Relaxed structures: monolayer Bi2Te3 on TaN(110)

The learned potential PET-MAD placed the sheet on the contact. DFT then relaxed the sheet and the contact's outer planes.

The sheet on a slab of the contact (Bi8N30Ta30Te12), relaxed in r2SCAN+rVV10:
80
Lattice="4.3721 0 0 0 15.1453 0 0 0 32.3667" pbc="T T F"
N 0 1.514 6.954
N 0 4.544 6.954
N 0 7.573 6.954
N 0 10.602 6.954
N 0 13.631 6.954
Ta 2.186 1.514 7.176
Ta 2.186 4.544 7.176
Ta 2.186 7.573 7.176
Ta 2.186 10.602 7.176
Ta 2.186 13.631 7.176
Ta 0 0 8.43
Ta 0 3.029 8.43
Ta 0 6.058 8.43
Ta 0 9.087 8.43
Ta 0 12.116 8.43
N 2.186 0 8.731
N 2.186 3.029 8.731
N 2.186 6.058 8.731
N 2.186 9.087 8.731
N 2.186 12.116 8.731
N 0 1.514 10.085
N 0 4.544 10.085
N 0 7.573 10.085
N 0 10.602 10.085
N 0 13.631 10.085
Ta 2.186 1.514 10.388
Ta 2.186 4.544 10.388
Ta 2.186 7.573 10.388
Ta 2.186 10.602 10.388
Ta 2.186 13.631 10.388
Ta 0 0 11.676
Ta 0 3.029 11.676
Ta 0 6.058 11.676
Ta 0 9.087 11.676
Ta 0 12.116 11.676
N 2.186 0 11.955
N 2.186 3.029 11.955
N 2.186 6.058 11.955
N 2.186 9.087 11.955
N 2.186 12.116 11.955
N 4.359 10.641 13.312
N 4.354 13.627 13.319
N 0.005 1.515 13.368
N 4.372 4.528 13.37
N 4.365 7.531 13.378
Ta 2.18 7.552 13.547
Ta 2.2 1.542 13.553
Ta 2.182 4.573 13.605
Ta 2.172 10.591 13.607
Ta 2.171 13.652 13.594
Ta 0.068 0.02 14.941
Ta 0.009 9.102 14.861
Ta 4.338 12.125 14.928
N 2.286 0.023 14.97
N 2.153 3.021 15.01
Ta 4.36 3.063 15.005
N 2.196 9.07 14.98
N 2.157 12.129 14.995
Ta 4.343 6.007 15.066
N 2.147 6.084 15.054
Te 0.117 7.895 17.246
Te 0.703 0.936 17.43
Te 3.913 4.379 17.412
Te 4.067 11.827 17.669
Bi 3.091 14.441 18.908
Bi 2.323 7.656 19.226
Bi 1.476 3.407 19.626
Bi 1.862 10.674 19.59
Te 3.778 1.894 21.311
Te 4.011 9.468 21.521
Te 1.377 5.64 21.553
Te 1.538 13.388 21.551
Bi 3.695 12.099 23.405
Bi 3.66 4.363 23.539
Bi 1.497 0.674 23.587
Bi 1.713 8.295 23.75
Te 1.456 3.184 25.326
Te 3.909 6.902 25.302
Te 1.598 10.803 25.257
Te 3.72 14.579 25.26
